Relaxed structures from a DFT study of NH adsorbed on Al/Ir-terminated IrAl(110)

They can include metastable forms and reference structures, such as a clean host or a free molecule. Learned potentials proposed many of the starting structures, and made any amorphous part.

A slab (Al32HIr32N), relaxed in rev-vdW-DF2 with the first 32 atoms held:
66
Lattice="10.4141 0 0 -3.4714 9.8185 0 0 0 22.5" pbc="T T F"
Ir 0.868 1.227 6
Al 3.471 1.227 6
Ir 6.075 1.227 6
Al 8.678 1.227 6
Al 0 3.682 6
Ir 2.603 3.682 6
Al 5.207 3.682 6
Ir 7.81 3.682 6
Ir -0.868 6.136 6
Al 1.736 6.136 6
Ir 4.339 6.136 6
Al 6.943 6.136 6
Al -1.736 8.591 6
Ir 0.868 8.591 6
Al 3.471 8.591 6
Ir 6.075 8.591 6
Al 0 0 8.126
Ir 2.603 0 8.126
Al 5.207 0 8.126
Ir 7.81 0 8.126
Ir -0.868 2.455 8.126
Al 1.736 2.455 8.126
Ir 4.339 2.455 8.126
Al 6.943 2.455 8.126
Al -1.736 4.909 8.126
Ir 0.868 4.909 8.126
Al 3.471 4.909 8.126
Ir 6.075 4.909 8.126
Ir -2.603 7.364 8.126
Al 0 7.364 8.126
Ir 2.603 7.364 8.126
Al 5.207 7.364 8.126
Ir 0.871 1.225 10.236
Ir 6.072 1.23 10.198
Ir 2.6 3.68 10.205
Ir 7.807 3.684 10.198
Ir -0.871 6.138 10.198
Ir 4.336 6.139 10.2
Ir 0.859 8.597 10.206
Ir 6.075 8.595 10.205
Al 3.472 1.228 10.273
Al 8.68 1.22 10.264
Al 0.007 3.683 10.264
Al 5.207 3.689 10.266
Al 1.737 6.142 10.267
Al 6.936 6.134 10.266
Al -1.736 8.59 10.273
Al 3.466 8.588 10.267
Ir 7.798 0.003 12.27
Ir 4.339 2.48 12.262
Ir 9.443 2.527 12.251
Ir 0.861 4.92 12.27
Ir 6.061 4.919 12.278
Ir 2.602 7.365 12.276
Ir 7.787 7.355 12.262
Ir -0.804 9.774 12.27
Al 1.736 2.511 12.547
Al 6.904 2.467 12.544
Al 3.468 4.928 12.539
Al 8.654 4.941 12.544
Al 0.004 7.36 12.508
Al 5.188 7.361 12.539
Al 1.741 9.816 12.508
Al 6.889 9.799 12.547
N 1.204 0.989 13.57
H 1.351 0.886 14.579

A slab (Al32HIr32N), relaxed in rev-vdW-DF2 with the first 32 atoms held:
66
Lattice="10.4141 0 0 -3.4714 9.8185 0 0 0 22.5" pbc="T T F"
Ir 0.868 1.227 6
Al 3.471 1.227 6
Ir 6.075 1.227 6
Al 8.678 1.227 6
Al 0 3.682 6
Ir 2.603 3.682 6
Al 5.207 3.682 6
Ir 7.81 3.682 6
Ir -0.868 6.136 6
Al 1.736 6.136 6
Ir 4.339 6.136 6
Al 6.943 6.136 6
Al -1.736 8.591 6
Ir 0.868 8.591 6
Al 3.471 8.591 6
Ir 6.075 8.591 6
Al 0 0 8.126
Ir 2.603 0 8.126
Al 5.207 0 8.126
Ir 7.81 0 8.126
Ir -0.868 2.455 8.126
Al 1.736 2.455 8.126
Ir 4.339 2.455 8.126
Al 6.943 2.455 8.126
Al -1.736 4.909 8.126
Ir 0.868 4.909 8.126
Al 3.471 4.909 8.126
Ir 6.075 4.909 8.126
Ir -2.603 7.364 8.126
Al 0 7.364 8.126
Ir 2.603 7.364 8.126
Al 5.207 7.364 8.126
Ir 0.88 1.238 10.206
Al 3.478 1.223 10.236
Ir 6.098 1.237 10.237
Ir 2.596 3.689 10.195
Ir 7.809 3.657 10.237
Ir -0.859 6.124 10.195
Ir 4.33 6.141 10.195
Al 6.949 6.132 10.236
Ir 0.883 8.587 10.195
Ir 6.068 8.576 10.206
Al 8.693 1.217 10.261
Al -0.007 3.668 10.29
Al 5.192 3.692 10.287
Al 1.738 6.134 10.268
Al -1.727 8.585 10.281
Al 3.481 8.602 10.29
Ir 2.668 0.003 12.269
Ir -0.805 2.302 12.335
Ir 4.261 2.412 12.265
Ir 0.876 4.901 12.281
Ir 6.088 4.996 12.264
Ir 7.829 7.301 12.269
Ir 2.614 7.358 12.28
Ir 4.503 9.81 12.335
Al -1.711 4.85 12.488
Al 3.492 4.894 12.496
Al 0.004 7.36 12.494
Al -3.33 9.718 12.5
Al 1.799 9.814 12.487
Al 1.714 2.439 12.567
Al 6.704 2.623 12.59
Al 5.214 7.389 12.567
N 7.975 1.724 13.559
H 8.142 1.605 14.558
